Relaxed point defects in Te4Ga2AlIn (P3m1)

Each is one defect in a periodic cell, named by the atoms that it adds and removes. Nearby atoms may have rearranged, and its site needn't be the most stable one. Unless it was free, the lattice is the bulk crystal's, which may come from another functional.

One interstitial In atom (Al7Ga14In8Te28, charge -1), loosely relaxed in r2SCAN+rVV10:
57
Lattice="8.247 7.1421 0 -2.0618 10.7132 0 0 0 17.3279" pbc="T T T"
Te 4.164 4.713 1.732
Te 2.09 8.286 1.744
Te 6.226 8.292 1.719
Te 0.035 11.854 1.744
Te 6.237 15.453 1.742
Te 0.052 4.687 1.775
Te 4.158 11.864 1.752
Ga 0.022 2.312 3.003
Ga 2.1 5.908 2.985
Ga 6.211 5.918 2.966
Ga 0.031 9.489 3.004
Ga 4.152 9.474 2.971
Ga 2.079 13.056 2.985
Ga 6.217 13.063 2.974
Ga 0.015 2.34 5.435
Ga 2.087 5.916 5.415
Ga 6.212 5.914 5.4
Ga 0.022 9.481 5.438
Ga 4.147 9.482 5.405
Ga 2.089 13.06 5.418
Ga 6.209 13.066 5.409
Te 0.033 4.73 6.658
Te 4.163 4.73 6.654
Te 2.106 8.289 6.666
Te 6.213 8.281 6.664
Te 0.039 11.868 6.67
Te 4.166 11.859 6.653
Te 6.211 15.436 6.669
Te -0.216 2.54 10.142
Te -0.114 9.519 10.108
Te 2.057 13.229 10.077
Te 1.906 6.03 10.21
Te 6.003 13.189 10.248
Te 6.028 6.044 10.255
Te 4.053 9.613 10.269
Al -0.092 12.024 11.177
Al 3.968 4.824 11.422
Al 1.972 8.469 11.441
Al -0.176 4.894 11.452
Al 6.142 8.375 11.547
Al 6.06 15.623 11.516
Al 3.915 11.944 11.594
In 0.422 0.425 13.266
In 1.467 11.318 13.333
In -0.047 4.734 14.132
In 4.008 4.741 14.08
In 1.991 8.212 14.084
In 5.885 8.45 14.215
In 6.038 15.239 14.161
In 4.321 12.186 14.273
Te -0.103 9.657 15.377
Te -0.03 2.296 15.495
Te 6.059 5.945 15.578
Te 1.955 13.1 15.57
Te 2.003 5.925 15.68
Te 3.886 9.648 15.677
Te 6.359 13.078 15.962

One interstitial In atom (Al7Ga14In8Te28, charge -3), loosely relaxed in r2SCAN+rVV10:
57
Lattice="8.247 7.1421 0 -2.0618 10.7132 0 0 0 17.3279" pbc="T T T"
Te 4.089 4.832 1.516
Te -0.12 11.924 1.644
Te -0.023 4.845 1.71
Te 2.037 8.425 1.745
Te 6.051 8.37 1.695
Te 4.056 11.973 1.666
Te 6.153 15.486 1.685
Ga -0.12 2.424 2.855
Ga 6.095 5.943 2.876
Ga 2.115 5.999 2.891
Ga -0.078 9.592 2.927
Ga 6.092 13.113 2.922
Ga 4.058 9.672 2.998
Ga 1.898 13.232 3.03
Ga -0.285 2.398 5.269
Ga 2.262 5.83 5.315
Ga 6.136 5.809 5.306
Ga -0.095 9.54 5.345
Ga 4.114 9.617 5.442
Ga 6.261 13.079 5.351
Ga 2.231 12.585 5.452
Te 0.152 4.777 6.49
Te 6.096 8.148 6.537
Te 2.023 8.352 6.53
Te -0.338 11.935 6.454
Te 4.207 4.561 6.59
Te 6.174 15.424 6.569
Te 4.958 11.552 7.053
In 2.154 11.258 8.192
Te 0.18 2.405 10.001
Te 6.205 13.285 10.119
Te 4.001 9.492 10.188
Te 1.928 5.931 10.312
Te 6.162 6.202 10.343
Te -0.043 9.578 10.344
Te 2.242 13.161 10.684
Al 4.108 4.973 11.443
Al -0.376 4.539 11.497
Al 2.017 8.29 11.484
Al 0.024 12.026 11.479
Al 6.058 15.566 11.476
Al 6.339 9.002 11.561
Al 5.102 11.422 11.702
In -0.035 4.812 14.12
In 4.096 4.91 14.088
In 2.064 8.391 14.126
In 6.225 8.413 14.144
In 4.161 11.938 14.095
In -0.126 11.985 14.119
In 6.158 15.481 14.124
Te 2.043 13.155 15.487
Te 2.015 6.022 15.642
Te 6.181 6.019 15.629
Te -0.033 9.584 15.594
Te 4.099 9.561 15.65
Te -0.019 2.48 15.733
Te 6.171 13.153 15.689

One interstitial In atom (Al7Ga14In8Te28, charge +2, atomic moments summing to 0.6 μB), relaxed in r2SCAN+rVV10:
57
Lattice="8.247 7.1421 0 -2.0618 10.7132 0 0 0 17.3279" pbc="T T T"
Te 0.032 4.776 1.783
Te 4.173 4.753 1.791
Te 6.18 8.338 1.775
Te 6.224 15.511 1.788
Te 2.086 8.346 1.938
Te 0.018 11.924 1.943
Te 4.159 11.913 1.929
Ga 6.205 5.964 3.05
Ga -0.095 2.431 3.065
Ga 2.095 5.867 3.066
Ga -0.032 9.519 3.133
Ga 4.185 9.512 3.129
Ga 2.085 13.158 3.135
Ga 6.286 13.17 3.066
Ga -0.001 2.394 5.506
Ga 2.09 5.979 5.507
Ga 6.203 5.969 5.486
Ga 4.152 9.528 5.55
Ga 6.193 13.121 5.507
Ga -0.002 9.535 5.554
Ga 2.077 13.127 5.555
Te 0.031 4.783 6.702
Te 4.157 4.796 6.747
Te 2.087 8.34 6.744
Te 0.012 11.929 6.733
Te 4.162 11.92 6.74
Te 6.194 15.484 6.748
Te 6.223 8.329 6.752
Te -0.031 2.453 10.133
Te 2.013 5.982 10.136
Te 6.16 5.995 10.142
Te 6.181 13.138 10.136
Te -0.046 9.58 10.166
Te 4.101 9.56 10.184
Te 2.036 13.153 10.168
Al -0.022 4.805 11.423
Al 4.095 4.827 11.364
Al 2.026 8.355 11.352
Al 6.195 8.372 11.363
Al -0.04 11.971 11.364
Al 4.127 11.965 11.355
Al 6.158 15.504 11.368
In 4.08 4.988 14.023
In 2.013 8.311 13.988
In 6.352 8.312 14.019
In -0.074 12.007 14.006
In 4.169 11.993 13.992
In 6.039 15.424 14.027
In -0.025 4.81 14.091
Te 4.136 9.54 15.397
Te -0.065 9.57 15.448
Te 2.046 13.191 15.445
Te -0.002 2.443 15.638
Te 2.013 6.021 15.621
Te 6.161 6.003 15.608
Te 6.154 13.127 15.627
In 2.079 10.741 17.241

One interstitial Ga atom (Al7Ga15In7Te28, charge -1), loosely relaxed in r2SCAN+rVV10:
57
Lattice="8.247 7.1421 0 -2.0618 10.7132 0 0 0 17.3279" pbc="T T T"
Te 0.037 4.684 1.809
Te 4.156 4.709 1.773
Te 2.086 8.288 1.781
Te 6.222 8.287 1.763
Te 0.028 11.852 1.78
Te 4.152 11.856 1.781
Te 6.225 15.445 1.784
Ga 0.017 2.31 3.042
Ga 2.088 5.904 3.017
Ga 6.201 5.914 3.011
Ga 0.021 9.486 3.034
Ga 4.149 9.474 3.011
Ga 2.076 13.047 3.021
Ga 6.203 13.054 3.013
Ga 2.08 5.907 5.449
Ga 6.201 5.909 5.447
Ga 4.143 9.479 5.448
Ga 6.195 13.054 5.449
Ga 0.012 2.333 5.472
Ga 0.014 9.477 5.467
Ga 2.082 13.045 5.456
Te 0.025 4.723 6.695
Te 4.151 4.716 6.693
Te 2.098 8.283 6.699
Te 6.209 8.279 6.707
Te 0.031 11.857 6.713
Te 4.156 11.852 6.702
Te 6.207 15.429 6.702
Te -0.197 2.531 10.207
Te 1.922 6.046 10.241
Te -0.124 9.522 10.174
Te 2.004 13.214 10.163
Te 6.041 6.035 10.276
Te 4.059 9.611 10.321
Te 5.998 13.184 10.259
Al -0.156 11.984 11.312
Al 3.975 4.832 11.472
Al -0.168 4.916 11.466
Al 1.977 8.476 11.498
Al 6.057 15.599 11.532
Al 6.164 8.357 11.58
Al 3.915 11.953 11.623
Ga 0.485 0.439 13.331
In 1.466 11.318 13.387
In -0.049 4.77 14.135
In 4.01 4.766 14.137
In 2 8.223 14.138
In 5.949 8.406 14.223
In 6.006 15.312 14.17
In 4.319 12.175 14.294
Te 0.056 2.269 15.391
Te -0.136 9.71 15.353
Te 1.979 13.112 15.619
Te 1.985 5.932 15.73
Te 6.058 5.956 15.656
Te 3.943 9.634 15.688
Te 6.355 13.109 15.952

One interstitial Ga atom (Al7Ga15In7Te28, charge -3), relaxed in r2SCAN+rVV10:
57
Lattice="8.247 7.1421 0 -2.0618 10.7132 0 0 0 17.3279" pbc="T T T"
Te 0.055 4.839 1.57
Te 2.136 8.328 1.555
Te 6.202 8.365 1.564
Te 4.139 11.931 1.637
Te 6.183 15.5 1.567
Te 4.191 4.757 1.691
Te 0.057 11.937 1.709
Ga 4.137 9.544 2.836
Ga 6.21 13.13 2.82
Ga -0.039 2.461 2.866
Ga 2.105 5.987 2.862
Ga 6.236 6.02 2.873
Ga 0.032 9.445 2.87
Ga 2.122 13.121 3.026
Ga 6.249 13.139 5.248
Ga 0.151 2.413 5.283
Ga 2.121 6.003 5.301
Ga 6.273 6.059 5.314
Ga 4.146 9.537 5.271
Ga 0.033 9.66 5.294
Ga 2.103 13.104 5.471
Ga 0.087 11.966 6.031
Te 0.066 4.828 6.495
Te 4.232 4.856 6.525
Te 2.099 8.368 6.512
Te 6.237 8.452 6.502
Te 4.263 11.908 6.524
Te 6.236 15.466 6.492
Te -0.896 11.385 8.346
Te 2.195 13.107 10.125
Te 2.085 5.824 10.247
Te 6.203 6.034 10.198
Te 3.944 9.433 10.21
Te 6.117 13.127 10.163
Te -0.345 2.691 10.542
Te 0.078 9.081 10.533
Al -0.113 11.842 10.825
Al 4.206 4.723 11.423
Al 4.148 11.818 11.401
Al 5.983 8.353 11.527
Al 6.052 15.398 11.525
Al -0.103 5.048 11.622
Al 2.174 8.06 11.681
In -0.035 11.863 13.566
In 4.135 4.747 14.078
In 4.177 11.837 14.054
In -0.022 4.919 14.234
In 6.065 8.271 14.152
In 6.068 15.403 14.152
In 2.165 8.219 14.288
Te 0.057 2.326 15.335
Te 1.953 12.964 15.345
Te -0.041 9.587 15.372
Te 6.121 5.922 15.69
Te 4.14 9.57 15.728
Te 6.089 13.081 15.723
Te 2.124 5.846 15.763

One interstitial Ga atom (Al7Ga15In7Te28, charge -2, atomic moments summing to 0.6 μB), relaxed in r2SCAN+rVV10:
57
Lattice="8.247 7.1421 0 -2.0618 10.7132 0 0 0 17.3279" pbc="T T T"
Te 0.056 4.819 1.592
Te 2.109 8.344 1.606
Te 6.217 8.366 1.587
Te 4.155 11.936 1.624
Te 6.202 15.51 1.601
Te 4.19 4.769 1.663
Te 0.071 11.957 1.72
Ga 4.145 9.557 2.842
Ga 6.217 13.125 2.832
Ga -0.023 2.454 2.879
Ga 2.111 5.977 2.866
Ga 6.224 6.012 2.872
Ga 0.025 9.506 2.884
Ga 2.157 13.147 3.005
Ga 0.092 2.368 5.304
Ga 2.121 5.981 5.302
Ga 6.24 6.026 5.31
Ga 4.123 9.537 5.274
Ga -0.015 9.602 5.32
Ga 6.248 13.094 5.26
Ga 2.136 13.113 5.445
Ga 0.117 11.963 5.999
Te 0.077 4.795 6.509
Te 4.214 4.834 6.547
Te 2.084 8.353 6.518
Te 6.196 8.413 6.515
Te 4.251 11.893 6.541
Te 6.204 15.436 6.499
Te -0.847 11.479 8.317
Te 2.201 13.12 10.129
Te 2.08 5.844 10.223
Te 6.19 6.016 10.184
Te 3.973 9.454 10.188
Te 6.13 13.117 10.164
Te -0.314 2.647 10.518
Te 0.056 9.135 10.469
Al -0.073 11.858 10.891
Al 4.187 4.732 11.431
Al 4.15 11.831 11.414
Al 5.989 8.329 11.516
Al 6.053 15.405 11.51
Al -0.078 5.018 11.594
Al 2.169 8.109 11.623
In -0.014 11.871 13.621
In 4.126 4.751 14.088
In 6.073 8.273 14.146
In 4.166 11.848 14.066
In 6.081 15.416 14.144
In -0.023 4.893 14.216
In 2.136 8.239 14.246
Te 0.051 2.324 15.35
Te -0.042 9.589 15.394
Te 1.963 12.982 15.382
Te 2.107 5.874 15.735
Te 6.126 5.924 15.68
Te 4.125 9.557 15.705
Te 6.102 13.087 15.704

One interstitial Al atom (Al8Ga14In7Te28, charge +3), relaxed in r2SCAN+rVV10:
57
Lattice="8.247 7.1421 0 -2.0618 10.7132 0 0 0 17.3279" pbc="T T T"
Te 0.027 4.777 1.726
Te 4.163 4.77 1.738
Te 2.095 8.316 1.738
Te 6.186 8.335 1.724
Te 4.159 11.881 1.711
Te 6.186 15.47 1.727
Te 0.014 11.907 2.088
Ga 2.083 5.934 3.003
Ga 6.205 5.975 3.004
Ga 4.118 9.526 3.004
Ga 6.184 13.091 2.978
Ga 2.266 13.193 3.046
Ga -0.186 2.497 3.053
Ga 0.004 9.304 3.05
Ga 2.072 5.948 5.436
Ga 6.2 5.952 5.439
Ga 4.127 9.53 5.438
Ga 6.186 13.095 5.422
Ga -0.025 2.418 5.478
Ga 0.002 9.475 5.477
Ga 2.115 13.116 5.473
Te 0.025 11.901 6.598
Te 0.015 4.792 6.685
Te 4.147 4.775 6.685
Te 2.096 8.319 6.679
Te 6.193 8.326 6.675
Te 4.165 11.896 6.688
Te 6.189 15.454 6.691
Te -0.082 2.413 10.141
Te -0.025 9.462 10.131
Te 2.082 13.131 10.132
Te 6.15 5.947 10.203
Te 2.033 5.965 10.216
Te 4.098 9.512 10.197
Te 6.161 13.096 10.23
Al -0.021 11.9 11.147
Al -0.009 4.757 11.431
Al 4.092 4.758 11.43
Al 6.173 8.321 11.425
Al 2.046 8.35 11.436
Al 4.095 11.891 11.406
Al 6.167 15.489 11.42
In -0.022 11.889 13.778
In 0.017 4.906 14.095
In 4.003 4.876 14.104
In 6.13 8.192 14.101
In 2.189 8.365 14.114
In 4.219 11.788 14.068
In 6.021 15.449 14.086
Te 1.996 13.052 15.537
Te 0.016 2.371 15.561
Te -0.039 9.559 15.58
Te 6.148 13.103 15.637
Te 6.103 5.896 15.694
Te 2.006 6.025 15.698
Te 4.188 9.517 15.691
Al -0.017 11.905 16.812

One interstitial Al atom (Al8Ga14In7Te28, charge -1), loosely relaxed in r2SCAN+rVV10:
57
Lattice="8.247 7.1421 0 -2.0618 10.7132 0 0 0 17.3279" pbc="T T T"
Te 4.166 4.713 1.737
Te 2.093 8.286 1.748
Te 6.231 8.296 1.728
Te 0.031 11.851 1.735
Te 6.239 15.445 1.746
Te 0.058 4.685 1.789
Te 4.151 11.854 1.751
Ga 0.03 2.31 3.011
Ga 2.106 5.909 2.995
Ga 6.215 5.918 2.97
Ga 0.032 9.49 3.004
Ga 4.151 9.473 2.981
Ga 2.075 13.049 2.983
Ga 6.21 13.056 2.977
Ga 0.022 2.342 5.442
Ga 2.091 5.917 5.424
Ga 6.209 5.915 5.403
Ga 0.023 9.49 5.436
Ga 4.149 9.491 5.414
Ga 2.091 13.057 5.415
Ga 6.207 13.064 5.411
Te 0.033 4.733 6.663
Te 4.164 4.721 6.659
Te 2.106 8.295 6.664
Te 6.215 8.285 6.665
Te 0.044 11.873 6.675
Te 4.166 11.868 6.664
Te 6.213 15.439 6.662
Te -0.104 9.553 10.066
Te -0.214 2.564 10.183
Te 1.917 6.067 10.212
Te 5.988 6.059 10.186
Te 1.962 13.233 10.205
Te 4.045 9.682 10.256
Te 5.997 13.339 10.268
Al -0.208 11.95 11.284
Al -0.21 4.974 11.417
Al 1.968 8.519 11.429
Al 3.968 4.871 11.462
Al 6.101 8.38 11.471
Al 3.99 12.034 11.559
Al 6.053 15.933 11.621
In 1.508 11.265 13.323
Al -1.509 11.044 13.38
In -0.055 4.755 14.083
In 4.029 4.755 14.127
In 1.997 8.174 14.061
In 5.935 8.326 14.118
In 5.94 15.102 14.163
In 4.319 12.145 14.259
Te 0.051 2.207 15.284
Te -0.174 9.613 15.3
Te 6.081 5.936 15.644
Te 3.95 9.572 15.609
Te 1.964 13.066 15.572
Te 1.975 5.904 15.694
Te 6.361 12.957 16.001

One interstitial Al atom (Al8Ga14In7Te28, charge -3), relaxed in r2SCAN+rVV10:
57
Lattice="8.247 7.1421 0 -2.0618 10.7132 0 0 0 17.3279" pbc="T T T"
Te -0.011 4.72 1.667
Te 4.124 4.714 1.694
Te 2.039 8.306 1.666
Te 6.195 8.295 1.65
Te 0.017 11.878 1.701
Te 4.109 11.891 1.695
Te 6.195 15.441 1.687
Ga -0.022 2.354 2.927
Ga 2.027 5.929 2.892
Ga 6.187 5.928 2.9
Ga -0.013 9.493 2.939
Ga 4.113 9.475 2.881
Ga 6.187 13.068 2.92
Ga 2.041 13.066 2.963
Ga 2.024 5.946 5.318
Ga 6.193 5.939 5.33
Ga 4.115 9.457 5.311
Ga 6.202 13.05 5.35
Ga -0.029 2.336 5.366
Ga -0.04 9.472 5.375
Ga 2.04 13.049 5.395
Te 4.111 4.784 6.533
Te 0.017 4.732 6.622
Te 2.057 8.304 6.603
Te 6.164 8.29 6.623
Te -0.036 11.848 6.617
Te 4.157 11.822 6.553
Te 6.163 15.425 6.628
Te 2.238 13.124 9.307
Te -0.032 2.431 10.299
Te 2.014 5.96 10.33
Te 6.225 5.99 10.401
Te 0.081 9.565 10.353
Te 4.138 9.554 10.433
Te 6.127 13.138 10.423
Al 4.098 4.399 11.222
Al 0.346 12.196 11.16
Al 3.773 12.114 11.431
Al -0.028 4.765 11.606
Al 2.128 8.308 11.639
Al 6.261 15.554 11.622
Al 6.231 8.348 11.679
Al 1.917 13.197 12.854
In -0.586 11.612 13.83
In 4.151 5.453 13.901
In 4.416 11.716 14.143
In 0.063 4.748 14.287
In 2.057 8.368 14.315
In 6.257 15.46 14.296
In 6.24 8.336 14.353
Te 2.032 13.144 15.392
Te 6.271 5.928 15.817
Te 2.058 5.972 15.822
Te 0.027 9.603 15.803
Te 6.269 13.116 15.826
Te 0.031 2.432 15.852
Te 4.127 9.438 15.882

One interstitial Al atom (Al8Ga14In7Te28, charge -2, atomic moments summing to 0.4 μB), relaxed in r2SCAN+rVV10:
57
Lattice="8.247 7.1421 0 -2.0618 10.7132 0 0 0 17.3279" pbc="T T T"
Te 0.034 4.743 1.703
Te 4.155 4.716 1.718
Te 2.092 8.287 1.708
Te 6.223 8.278 1.692
Te 0.05 11.875 1.735
Te 4.15 11.878 1.706
Te 6.195 15.428 1.732
Ga 0.013 2.356 2.936
Ga 0.016 9.48 2.945
Ga 4.152 9.481 2.923
Ga 2.081 5.918 2.95
Ga 6.196 5.92 2.961
Ga 2.091 13.068 2.987
Ga 6.207 13.053 2.954
Ga 0.011 2.355 5.373
Ga 2.077 5.944 5.378
Ga 6.233 5.941 5.388
Ga 0.023 9.473 5.377
Ga 4.16 9.468 5.354
Ga 2.097 13.051 5.42
Ga 6.241 13.054 5.384
Te 0.053 4.722 6.65
Te 4.161 4.767 6.596
Te 2.107 8.312 6.637
Te 0.006 11.85 6.609
Te 4.207 11.83 6.603
Te 6.23 15.433 6.644
Te 6.225 8.309 6.65
Te 2.162 13.111 9.482
Te 1.947 5.993 10.196
Te 0.028 2.372 10.291
Te 6.279 6.036 10.255
Te 0.154 9.617 10.357
Te 6.117 13.128 10.396
Te 4.131 9.587 10.474
Al 4.125 4.561 11.083
Al 0.281 12.153 11.432
Al -0.019 4.723 11.514
Al 3.783 12.172 11.492
Al 6.306 15.579 11.504
Al 2.177 8.24 11.676
Al 6.221 8.344 11.651
Al 1.875 13.523 12.975
In 4.059 6.069 13.438
In -0.423 11.561 14.09
In 0.043 4.637 14.176
In 4.124 11.73 14.193
In 6.178 15.429 14.153
In 1.866 8.347 14.337
In 6.256 8.295 14.323
Te 1.882 13.011 15.501
Te 6.059 5.746 15.556
Te 2.115 5.826 15.61
Te 6.18 13.02 15.615
Te 4.068 9.402 15.775
Te -0.041 2.393 15.885
Te -0.166 9.384 15.939

One interstitial Te atom (Al7Ga14In7Te29, charge +2), loosely relaxed in r2SCAN+rVV10:
57
Lattice="8.247 7.1421 0 -2.0618 10.7132 0 0 0 17.3279" pbc="T T T"
Te 4.189 4.703 1.744
Te 6.212 8.296 1.712
Te 0.038 11.855 1.739
Te 2.112 8.332 1.773
Te 4.13 11.846 1.789
Te 6.249 15.481 1.798
Te 0.036 4.712 2.043
Ga 0.017 2.162 3.045
Ga 6.204 5.935 2.996
Ga 2.232 5.995 3.028
Ga 0.055 9.505 3.038
Ga 4.173 9.485 3.024
Ga 2.061 13.061 3.014
Ga 6.08 13.137 3.05
Ga 6.209 5.904 5.43
Ga 4.151 9.477 5.448
Ga 2.093 13.053 5.441
Ga 0.021 2.295 5.474
Ga 2.13 5.931 5.455
Ga 0.047 9.482 5.457
Ga 6.179 13.08 5.469
Te 0.044 4.719 6.608
Te 4.177 4.711 6.68
Te 2.112 8.292 6.697
Te 6.204 8.268 6.683
Te 0.06 11.854 6.682
Te 4.157 11.851 6.683
Te 6.226 15.455 6.677
Te -0.006 2.116 9.911
Te 2.138 5.937 10.022
Te 6.106 13.083 9.97
Te -0.027 9.377 10.127
Te 2.062 13.055 10.062
Te 6.151 5.839 10.207
Te 4.064 9.49 10.205
Al 0.031 4.579 10.777
Al 0.037 11.799 11.214
Al 6.175 8.276 11.316
Al 4.062 4.667 11.388
Al 2.018 8.233 11.423
Al 4.129 11.912 11.373
Al 6.178 15.352 11.409
Te -0.755 4.668 13.205
In 0.174 11.842 13.848
In 5.99 8.297 13.95
In 4.147 12.018 14.049
In 3.97 4.733 14.054
In 1.937 8.356 14.092
In 6.11 15.421 14.085
Te -0.002 2.649 15.007
Te 6.073 6.014 15.512
Te 4.074 9.628 15.497
Te -0.15 9.626 15.551
Te 1.923 13.099 15.585
Te 2.31 6.192 15.881
Te 5.665 13.41 16.06
In -0.115 5.125 16.538

One interstitial Te atom (Al7Ga14In7Te29, charge +4), relaxed in r2SCAN+rVV10:
57
Lattice="8.247 7.1421 0 -2.0618 10.7132 0 0 0 17.3279" pbc="T T T"
Te 0.048 4.737 1.744
Te 4.153 4.82 1.747
Te 2.028 8.314 1.722
Te 4.141 11.922 1.706
Te 6.209 8.328 1.926
Te -0.008 11.884 1.917
Te 6.187 15.496 1.917
Ga 2.063 5.956 3.02
Ga 3.987 9.579 2.97
Ga 6.216 12.97 2.997
Ga 2.161 13.191 2.977
Ga 0.007 2.456 3.126
Ga 6.135 5.93 3.133
Ga 0.057 9.477 3.11
Ga 4.15 9.499 5.425
Ga 2.007 13.092 5.439
Ga 6.205 13.148 5.449
Ga -0.008 2.411 5.545
Ga 2.062 5.964 5.457
Ga 0.022 9.522 5.527
Ga 6.165 5.96 5.557
Te 4.133 11.91 6.564
Te 4.107 4.73 6.694
Te 0.001 4.806 6.702
Te 2.117 8.338 6.69
Te 6.182 8.354 6.72
Te 0.012 11.908 6.71
Te 6.204 15.477 6.716
Te 2.054 5.96 10.097
Te 6.116 13.094 10.134
Te -0.013 2.359 10.179
Te 6.18 5.969 10.206
Te -0.014 9.528 10.222
Te 4.119 9.541 10.16
Te 2.055 13.062 10.151
Al 4.109 4.741 11.306
Al -0.023 4.773 11.263
Al 2.08 8.317 11.345
Al 6.164 8.356 11.41
Al 0.007 11.921 11.416
Al 4.107 11.893 11.438
Al 6.178 15.445 11.393
In -0.051 5.052 13.916
In 3.898 4.603 13.962
In 2.306 8.183 14.005
In 6.181 15.413 14.046
In 6.133 8.396 14.071
In 4.107 11.883 14.109
In 0.053 11.953 14.079
Te 6.114 5.921 15.541
Te -0.008 2.479 15.635
Te 2.023 5.885 15.626
Te 0.066 9.486 15.557
Te 6.182 13.064 15.639
Te 4.088 9.508 15.696
Te 2.078 13.116 15.673
Te 8.231 7.169 17.161

One interstitial Te atom (Al7Ga14In7Te29, charge -2), relaxed in r2SCAN+rVV10:
57
Lattice="8.247 7.1421 0 -2.0618 10.7132 0 0 0 17.3279" pbc="T T T"
Te 4.075 4.774 1.725
Te 6.151 8.347 1.732
Te 4.084 11.907 1.738
Te 6.13 15.463 1.737
Te -0.044 4.793 1.752
Te 2.035 8.35 1.78
Te -0.04 11.928 1.773
Ga -0.062 2.41 2.981
Ga 2.012 5.961 2.995
Ga 6.129 5.962 2.961
Ga -0.071 9.535 2.976
Ga 4.092 9.54 3
Ga 2.022 13.118 2.978
Ga 6.114 13.105 2.992
Ga -0.074 2.401 5.412
Ga 2.007 5.933 5.432
Ga 6.123 5.968 5.393
Ga 4.095 9.544 5.437
Ga -0.082 9.557 5.409
Ga 2.028 13.126 5.4
Ga 6.122 13.087 5.415
Te 2.01 8.345 6.633
Te -0.034 11.951 6.633
Te 6.121 15.472 6.643
Te -0.058 4.765 6.685
Te 4.1 4.773 6.681
Te 6.156 8.324 6.689
Te 4.073 11.924 6.685
Te -0.454 9.812 9.79
Te 1.946 5.92 10.055
Te 4.136 9.68 10.055
Te -0.229 2.468 10.404
Te 1.857 13.198 10.415
Te 6.079 13.242 10.422
Te 6.033 6.019 10.469
Al 1.779 8.539 10.631
Al -0.052 4.873 11.538
Al -0.206 11.886 11.55
Al 3.961 11.945 11.491
Al 6.247 15.669 11.62
Al 3.918 4.996 11.701
Al 5.839 8.359 11.743
Te 1.069 8.859 13.001
In 3.47 7.611 13.582
In 4.051 11.77 14.124
In 0.079 4.988 14.196
In 3.918 4.601 14.346
In -0.139 11.734 14.252
In 6.148 15.63 14.289
In 6.375 8.579 14.372
Te 6.017 6.017 15.644
Te 6.06 13.127 15.553
Te 2.004 12.916 15.701
Te 0.151 2.641 15.809
Te 2.041 6.149 15.775
Te 4.109 9.536 15.756
Te -0.324 9.628 16.098

One interstitial Te atom (Al7Ga14In7Te29, charge -4), relaxed in r2SCAN+rVV10:
57
Lattice="8.247 7.1421 0 -2.0618 10.7132 0 0 0 17.3279" pbc="T T T"
Te 4.154 4.658 1.848
Te 1.963 8.217 1.751
Te 6.171 8.24 1.769
Te 4.144 11.803 1.806
Te 6.201 15.436 1.807
Te 0.005 4.651 1.869
Te -0.154 11.949 2.468
Ga 6.2 5.919 3.046
Ga 4.057 9.331 2.958
Ga 6.195 13.086 3.026
Ga 2.044 5.861 3.058
Ga 0.01 9.391 3.148
Ga 2.149 12.998 3.096
Ga 6.828 10.209 3.743
Ga 0.243 2.197 5.334
Ga 4.4 9.461 5.377
Ga 6.325 12.899 5.45
Ga 2.144 5.88 5.489
Ga 6.288 5.884 5.487
Ga 2.234 12.998 5.511
Ga 0.137 9.311 5.572
Te 4.231 4.676 6.706
Te 2.255 8.226 6.748
Te 0.215 11.751 6.745
Te 4.278 11.776 6.723
Te 6.255 15.344 6.745
Te 0.156 4.684 6.76
Te 6.294 8.202 6.78
Te 0.023 2.539 10.109
Te 6.262 6.178 10.118
Te 0.242 9.685 10.108
Te 4.261 9.762 10.145
Te 6.285 13.244 10.126
Te 2.206 13.32 10.088
Te 2.222 6.028 10.176
Al 0.129 12.142 11.213
Al 0.103 4.943 11.345
Al 2.303 8.427 11.322
Al 6.232 8.503 11.41
Al 6.399 15.729 11.415
Al 4.21 12.217 11.502
Al 4.449 4.833 11.559
In 4.866 14.893 13.366
In -0.035 12.175 13.823
In -0.129 4.907 13.984
In 2.176 8.411 13.963
In 6.104 8.422 14.088
In 4.008 11.868 14.13
In 3.903 4.978 14.154
Te -0.341 9.468 14.514
Te -0.028 2.524 15.463
Te 6.152 6.015 15.526
Te 1.93 13.207 15.527
Te 6.07 13.276 15.47
Te 1.811 6.147 15.629
Te 4.036 9.553 15.727
Te -0.09 10.572 17.138

One interstitial Te atom (Al7Ga14In7Te29, charge +3, atomic moments summing to 0.6 μB), relaxed in r2SCAN+rVV10:
57
Lattice="8.247 7.1421 0 -2.0618 10.7132 0 0 0 17.3279" pbc="T T T"
Te 2.126 8.366 1.744
Te 4.226 11.971 1.738
Te 0.148 4.777 1.756
Te 4.258 4.845 1.763
Te 6.314 8.377 1.942
Te 0.192 11.985 1.915
Te 6.304 15.556 1.96
Ga 2.174 5.997 3.024
Ga 4.081 9.631 3.004
Ga 6.31 12.996 3.014
Ga 0.163 2.476 3.113
Ga 0.176 9.593 3.118
Ga 2.261 13.236 3.074
Ga 6.217 5.975 3.151
Ga 0.103 2.449 5.531
Ga 2.163 6.009 5.46
Ga 0.115 9.582 5.533
Ga 4.236 9.557 5.454
Ga 2.146 13.165 5.511
Ga 6.288 13.182 5.463
Ga 6.251 5.997 5.572
Te 4.244 11.947 6.643
Te 0.101 4.844 6.698
Te 2.198 8.379 6.704
Te 6.286 8.401 6.72
Te 0.111 11.959 6.736
Te 6.299 15.521 6.724
Te 4.195 4.805 6.759
Te 1.952 5.926 10.1
Te 4.022 9.501 10.148
Te 1.97 13.017 10.124
Te 6.049 13.045 10.127
Te -0.096 2.324 10.164
Te 6.073 5.918 10.179
Te -0.105 9.481 10.195
Al -0.105 4.724 11.29
Al 3.996 4.685 11.306
Al 1.982 8.284 11.346
Al 6.073 8.307 11.378
Al -0.077 11.872 11.389
Al 4.022 11.859 11.418
Al 6.079 15.406 11.366
In 3.837 4.577 13.949
In -0.148 4.99 13.946
In 2.199 8.152 14.008
In 6.02 8.312 14.025
In -0.05 11.888 14.043
In 6.019 15.362 14.008
In 3.99 11.849 14.084
Te 5.936 5.847 15.419
Te -0.092 9.42 15.509
Te -0.13 2.38 15.563
Te 1.923 5.86 15.608
Te 1.943 13.043 15.638
Te 6.056 13.028 15.615
Te 4.007 9.477 15.656
Te 8.23 7.137 17.212
